Relaxed surfaces of Cu2MgSnSe4 (I-4)

Miller indices refer to the conventional cell with roughly a = 5.8 Å, c = 11.7 Å. A slab's termination, or an adsorbate's site, needn't be the most stable one. Unless it was free, the lattice is the bulk crystal's, which may come from another functional.

A (101) slab (6 Cu, 3 Mg, 12 Se and 3 Sn atoms), relaxed in r2SCAN with the first 10 atoms held:
24
Lattice="5.754 0 0 -2.877 6.4733 0 0 0 29.2644" pbc="T T F"
Cu 2.877 2.597 11.795
Se 1.439 0.708 12.314
Mg 0 5.195 13.084
Se 4.182 3.268 13.734
Sn 0 1.319 14.373
Se 1.438 5.784 15.131
Cu 2.877 3.916 15.661
Se 1.572 1.989 16.311
Cu 2.877 0.04 16.95
Se -1.438 4.624 17.469
Se 1.295 3.209 7.175
Mg 2.518 1.456 8.43
Se -1.601 5.749 8.493
Sn 0.009 3.912 9.173
Se 4.396 1.872 10.07
Cu -2.789 6.409 10.44
Se 1.561 4.55 11.175
Mg 0.043 2.669 18.234
Se 4.228 0.698 18.863
Sn 2.936 5.218 19.57
Se 1.532 3.14 20.326
Cu 2.547 0.82 20.446
Cu -0.06 4.546 21.131
Se -1.682 5.97 21.776

A (110) slab (12 Cu, 6 Mg, 24 Se and 6 Sn atoms), relaxed in r2SCAN with the first 24 atoms held:
48
Lattice="8.1374 0 0 0 11.5976 0 0 0 26.526" pbc="T T F"
Se 3.974 4.361 11.134
Se 8.043 10.16 11.134
Cu 2.034 2.899 11.229
Sn 6.103 2.899 11.229
Sn 2.034 8.698 11.229
Cu 6.103 8.698 11.229
Se 0.095 4.361 11.323
Se 4.163 10.16 11.323
Se 2.129 1.437 13.168
Se 6.198 7.236 13.168
Mg 0 0 13.263
Cu 4.069 0 13.263
Cu 0 5.799 13.263
Mg 4.069 5.799 13.263
Se 6.008 1.437 13.358
Se 1.94 7.236 13.358
Se 8.043 4.361 15.203
Se 3.974 10.16 15.203
Sn 2.034 2.899 15.297
Cu 6.103 2.899 15.297
Cu 2.034 8.698 15.297
Sn 6.103 8.698 15.297
Se 4.163 4.361 15.392
Se 0.095 10.16 15.392
Se 7.656 10.173 6.886
Se 2.224 4.059 7.828
Cu 0.892 8.795 7.968
Sn 5.5 9.15 8.024
Se 1.736 1.976 9.033
Cu 3.882 5.426 8.981
Mg 0.309 5.568 9.04
Cu 7.493 11.143 9.034
Se 6.072 1.47 9.105
Se 6.059 6.814 9.131
Se 2.232 7.353 9.061
Mg 3.772 0.639 9.738
Mg 0.297 6.438 16.788
Se 6.147 1.015 17.395
Se 6.134 7.268 17.421
Se 1.837 1.555 17.465
Cu 4.714 5.345 17.492
Se 2.333 7.775 17.493
Cu 0.186 11.225 17.545
Mg 3.759 11.367 17.486
Sn 6.706 3.352 18.502
Cu 3.177 2.996 18.558
Se 1.845 9.858 18.698
Se 4.55 4.374 19.64

A (101) slab (12 Cu, 6 Mg, 24 Se and 6 Sn atoms), relaxed in r2SCAN with the first 22 atoms held:
48
Lattice="7.0838 0 0 -2.41 10.5161 0 0 0 29.7834" pbc="T T F"
Se 3.516 3.013 11.676
Se -1.231 8.272 11.676
Cu 1.205 2.613 12.314
Cu 3.542 7.871 12.314
Se 0.063 4.695 12.833
Se 2.399 9.953 12.833
Mg 4.747 4.187 13.603
Mg 0 9.445 13.603
Se 1.288 1.148 14.253
Se 3.625 6.406 14.253
Sn 5.952 0.503 14.892
Sn 1.205 5.761 14.892
Se 4.701 2.633 15.65
Se -0.046 7.891 15.65
Cu 2.41 2.077 16.18
Cu 4.747 7.335 16.18
Se 1.179 4.052 16.83
Se 3.516 9.31 16.83
Cu 5.952 3.651 17.469
Cu 1.205 8.909 17.469
Se 2.473 0.475 17.988
Se 4.809 5.733 17.988
Se 2.419 3.968 7.622
Se 4.843 9.115 7.553
Cu 3.119 1.912 8.132
Mg 2.782 8.511 8.749
Se -1.123 5.498 8.923
Mg 0.383 3.512 9.082
Se 1.235 10.494 9.129
Sn -1.237 9.913 9.702
Sn 3.686 4.766 9.774
Se -0.052 1.529 10.539
Se 2.272 6.811 10.518
Cu -0.088 6.233 10.971
Cu 4.707 1.041 11.055
Mg 2.453 5.151 18.834
Mg -2.305 10.427 18.809
Se 6.045 2.139 19.347
Se 1.238 7.375 19.319
Sn 3.601 1.605 20.079
Sn -1.146 6.65 20.151
Cu 0.085 3.61 20.813
Se 4.58 8.797 20.804
Se 2.402 3.692 20.908
Cu 2.053 8.865 20.89
Cu -0.569 9.723 21.56
Se -1.07 5.164 22.095
Se 3.796 0.135 22.187

A (112) slab (8 Cu, 4 Mg, 16 Se and 4 Sn atoms), relaxed in r2SCAN with the first 16 atoms held:
32
Lattice="7.0838 0 0 0 8.1374 0 0 0 25.2289" pbc="T T F"
Se 2.399 3.974 10.491
Se 5.961 6.198 10.505
Se 2.291 0.095 10.645
Se 5.853 1.94 10.66
Cu 0 0 11.408
Cu 3.542 2.034 11.408
Mg 0 4.069 11.408
Sn 3.542 6.103 11.408
Se 3.625 2.129 13.835
Se 0.063 8.043 13.821
Se 7.038 4.163 13.976
Se 3.516 6.008 13.99
Mg 4.747 0 14.738
Sn 1.205 2.034 14.738
Cu 4.747 4.069 14.738
Cu 1.205 6.103 14.738
Se 4.762 8.027 7.143
Se 1.171 2.124 7.195
Se 4.591 4.144 7.266
Se 1.053 5.96 7.436
Sn 5.84 2.032 8.033
Cu 2.308 4.087 8.041
Cu 5.877 6.034 8.03
Mg 2.319 8.096 8.013
Se 4.94 4.234 17.189
Se 1.143 6.358 17.171
Se 4.786 0.151 17.307
Mg 2.485 4.298 17.258
Cu 2.484 0.094 17.413
Se 1.231 2.099 17.352
Cu 5.958 2.152 17.395
Sn 5.969 6.266 18.634

A (123) slab (10 Cu, 5 Mg, 20 Se and 5 Sn atoms), relaxed in r2SCAN with the first 15 atoms held:
40
Lattice="7.0838 0 0 -2.3369 12.6523 0 0 0 24.7198" pbc="T T F"
Cu 2.41 1.754 10.373
Se 3.532 3.863 10.734
Cu 3.615 12.443 10.909
Se 0.119 1.863 11.133
Mg 0.073 10.481 11.444
Se 3.641 0.079 11.605
Sn 3.615 8.518 11.98
Se 4.757 10.813 12.304
Cu 0.073 6.555 12.515
Se 1.195 8.665 12.876
Cu 3.615 4.593 13.051
Se 4.866 6.665 13.276
Mg 0.073 2.63 13.586
Se 1.304 4.881 13.748
Sn 3.615 0.668 14.122
Sn -1.068 11.618 7.225
Se 5.808 3.342 7.334
Mg 4.651 1.166 7.802
Se 2.195 1.291 7.996
Se 3.668 11.829 8.556
Cu 2.372 9.943 8.833
Se 0.07 9.835 8.963
Cu -1.131 7.896 9.346
Se 3.61 7.989 9.396
Mg 2.428 5.781 9.627
Sn 5.96 3.698 9.777
Se -0.005 6.015 10.143
Se 4.765 2.98 14.411
Cu 4.599 11.119 14.706
Se 1.158 0.745 14.958
Cu 1.203 9.513 15.185
Se 2.442 11.566 15.543
Mg 4.742 7.521 15.779
Se -1.047 9.693 15.791
Sn 1.18 5.64 16.266
Cu 1.78 2.324 16.449
Cu 4.347 4.049 16.454
Se 2.323 7.888 16.595
Se 5.872 5.678 17.172
Se 2.426 3.991 17.8

A (211) slab (10 Cu, 5 Mg, 20 Se and 5 Sn atoms), relaxed in r2SCAN with the first 15 atoms held:
40
Lattice="7.0838 0 0 0.0731 10.7885 0 0 0 26.681" pbc="T T F"
Se 2.456 2.221 11.303
Sn 3.615 8.487 11.556
Se 1.195 9.288 11.984
Mg 2.41 4.635 12.184
Se 7.094 5.52 12.442
Cu 1.205 0.783 12.812
Se 5.978 1.512 13.007
Cu 0.073 7.72 13.44
Se 4.866 8.39 13.816
Sn 5.952 3.868 14.068
Se 3.532 4.669 14.497
Mg 4.747 0.016 14.696
Se 2.347 0.901 14.955
Cu 3.615 6.952 15.325
Se 1.304 7.681 15.519
Se 2.523 3.986 7.349
Se 1.1 0.034 7.823
Mg 4.643 5.083 8.412
Se 6.602 6.832 8.408
Cu 1.547 5.717 8.596
Cu 3.151 10.358 8.737
Sn 1.324 2.366 8.977
Se 5.927 3.017 9.349
Mg 0.175 9.052 9.55
Se 4.94 10.148 10.072
Cu 6.617 5.196 10.197
Se 3.223 6.223 10.322
Cu 4.751 1.647 10.952
Cu 2.534 3.075 16.118
Se 0.133 3.752 16.309
Sn 1.368 10.037 16.664
Se 5.97 10.76 17.007
Cu 5.565 2.318 17.232
Mg 0.145 6.177 17.27
Se 4.828 7.028 17.427
Cu 4.355 9.255 17.888
Se 3.536 2.688 18.265
Sn 3.292 5.198 18.425
Se 2.542 10.293 18.829
Se 1.291 6.112 19.509
